Relaxed structures from a DFT study of these cases:
- solid Co(C8H12)(C7H7O) (C8H12 has SMILES CC1=C(C)C(C)=C1C, C7H7O has SMILES CC([O-])=C1C=CC=C1); molecular crystal, 2 formula units per primitive cell
- gaseous Co(C8H12)(C7H7O) (C8H12 has SMILES CC1=C(C)C(C)=C1C, C7H7O has SMILES CC([O-])=C1C=CC=C1); 2 formula units per primitive cell

They can include metastable forms, forms that only their symmetry keeps from distorting, and reference structures, such as a clean host or a free molecule. Many lattices were held, and may come from another functional.

The crystal (Co(C8H12)(C7H7O)), relaxed in rev-vdW-DF2 with the lattice free:
{"group": "P-1", "cell": {"a": 7.488, "b": 8.446, "c": 11.61, "alpha": 92.19, "beta": 103.59, "gamma": 113.36}, "sites": [["C", "2i", 0.0048, 0.2051, 0.8661], ["C", "2i", 0.0294, 0.9759, 0.1833], ["C", "2i", 0.0339, 0.5138, 0.1862], ["C", "2i", 0.0402, 0.6833, 0.2188], ["C", "2i", 0.0929, 0.4501, 0.2939], ["C", "2i", 0.1074, 0.7226, 0.3485], ["C", "2i", 0.1378, 0.5779, 0.3939], ["C", "2i", 0.2941, 0.2193, 0.5093], ["C", "2i", 0.39, 0.2331, 0.6389], ["C", "2i", 0.393, 0.9257, 0.7011], ["C", "2i", 0.432, 0.113, 0.7174], ["C", "2i", 0.4471, 0.7504, 0.0457], ["C", "2i", 0.4554, 0.3658, 0.7435], ["C", "2i", 0.4628, 0.5436, 0.7619], ["C", "2i", 0.497, 0.2462, 0.8225], ["Co", "2i", 0.3185, 0.6831, 0.2808], ["H", "2i", 0.0019, 0.5514, 0.9043], ["H", "2i", 0.0228, 0.0554, 0.1109], ["H", "2i", 0.0893, 0.0351, 0.7721], ["H", "2i", 0.1089, 0.3277, 0.2985], ["H", "2i", 0.1268, 0.8399, 0.4021], ["H", "2i", 0.1272, 0.167, 0.4894], ["H", "2i", 0.1759, 0.0409, 0.2515], ["H", "2i", 0.1885, 0.5675, 0.4881], ["H", "2i", 0.2391, 0.8403, 0.7057], ["H", "2i", 0.321, 0.5393, 0.7772], ["H", "2i", 0.3303, 0.1324, 0.4548], ["H", "2i", 0.3469, 0.348, 0.4791], ["H", "2i", 0.3569, 0.826, 0.0189], ["H", "2i", 0.3577, 0.6153, 0.9999], ["H", "2i", 0.4077, 0.8856, 0.6135], ["H", "2i", 0.4113, 0.3754, 0.1602], ["H", "2i", 0.416, 0.1939, 0.9867], ["H", "2i", 0.4845, 0.6082, 0.6823], ["H", "2i", 0.4996, 0.8988, 0.7719], ["O", "2i", 0.0732, 0.259, 0.9756]]}

A free molecule (15 C, 1 Co, 19 H and 1 O atoms), relaxed in rev-vdW-DF2:
36
pbc="F F F"
H 3.036 1.193 -2.946
H 2.285 2.779 -2.586
H 1.272 1.313 -2.835
H -2.54 1.746 -1.661
H -1.428 0.654 -2.519
H -0.801 2.115 -1.707
H -1.323 2.785 1.872
H 0.251 2.668 1.039
H 0.023 1.89 2.619
H -3.531 -1.84 -0.455
H -2.174 -2.914 -0.039
H -2.19 -2.063 -1.604
H -2.408 -0.915 3.233
H -0.65 -0.773 3.465
H -1.333 -2.223 2.686
H 0.951 -3.144 -0.656
H 1.658 -2.377 1.838
H 1.35 -1.063 -2.33
H 2.491 0.213 1.718
O 2.632 2.308 -0.131
C 2.319 1.416 -0.929
C 2.213 1.699 -2.415
C -1.531 1.294 -1.628
C -0.47 2.115 1.661
C -2.435 -1.966 -0.535
C -1.427 -1.129 2.772
C 1.343 -2.168 -0.378
C 1.72 -1.761 0.943
C 1.544 -1.065 -1.26
C 2.151 -0.404 0.891
C 2.057 0.042 -0.48
C -1.337 0.52 -0.375
C -0.921 0.867 0.992
C -1.718 -0.818 0.081
C -1.307 -0.471 1.445
Co 0.23 -0.522 0.208

A free molecule (15 C, 1 Co, 19 H and 1 O atoms), relaxed in rev-vdW-DF2:
36
pbc="F F F"
H -3.216 2.765 -1.153
H -2.471 2.448 -2.752
H -1.45 2.758 -1.302
H 2.211 0.24 2.867
H 2.111 1.782 1.979
H 3.52 0.718 1.76
H 2.394 1.765 -1.839
H 1.25 2.578 -0.745
H 0.65 1.69 -2.174
H 1.534 -2.548 2.258
H 2.625 -3.057 0.947
H 0.883 -3.407 0.838
H 1.391 -1.864 -2.768
H -0.231 -1.127 -2.642
H 0.109 -2.671 -1.831
H -0.945 0.608 3.155
H -1.52 -1.924 2.4
H -1.464 2.252 1.076
H -2.391 -1.857 -0.179
O -2.661 -0.022 -2.276
C -2.385 0.793 -1.388
C -2.371 2.282 -1.673
C 2.425 0.729 1.903
C 1.399 1.679 -1.366
C 1.618 -2.655 1.165
C 0.537 -1.69 -2.088
C -1.333 0.306 2.184
C -1.641 -1.035 1.784
C -1.597 1.173 1.082
C -2.091 -1.01 0.433
C -2.08 0.362 -0.017
C 1.731 0.04 0.784
C 1.3 0.436 -0.558
C 1.402 -1.356 0.477
C 0.966 -0.963 -0.865
Co -0.21 -0.22 0.525

A free molecule (15 C, 1 Co, 19 H and 1 O atoms), relaxed in rev-vdW-DF2:
36
pbc="F F F"
H 1.424 2.748 -3.033
H 2.75 2.921 -1.839
H 1.033 2.832 -1.306
H -1.115 2.454 2.418
H -1.992 2.302 0.876
H -0.276 2.783 0.885
H 2.412 0.384 2.506
H 2.238 1.411 1.063
H 2.748 -0.278 0.883
H -3.026 -0.992 2.614
H -2.95 -1.974 1.132
H -3.435 -0.262 1.044
H 0.431 -2.914 2.726
H 1.333 -2.914 1.192
H -0.38 -3.406 1.22
H -2.635 -0.485 -2.007
H -1.102 -2.708 -1.791
H -1.001 1.658 -2.161
H 1.512 -1.927 -1.807
O 3.019 0.415 -1.827
C 1.91 0.948 -1.946
C 1.774 2.457 -2.029
C -1.021 2.129 1.366
C 2.084 0.392 1.451
C -2.756 -0.971 1.543
C 0.352 -2.701 1.645
C -1.547 -0.51 -2
C -0.734 -1.688 -1.881
C -0.684 0.621 -2.079
C 0.636 -1.288 -1.887
C 0.68 0.148 -2.017
C -0.62 0.7 1.279
C 0.661 -0.017 1.336
C -1.335 -0.577 1.356
C -0.053 -1.291 1.405
Co -0.335 -0.401 -0.33
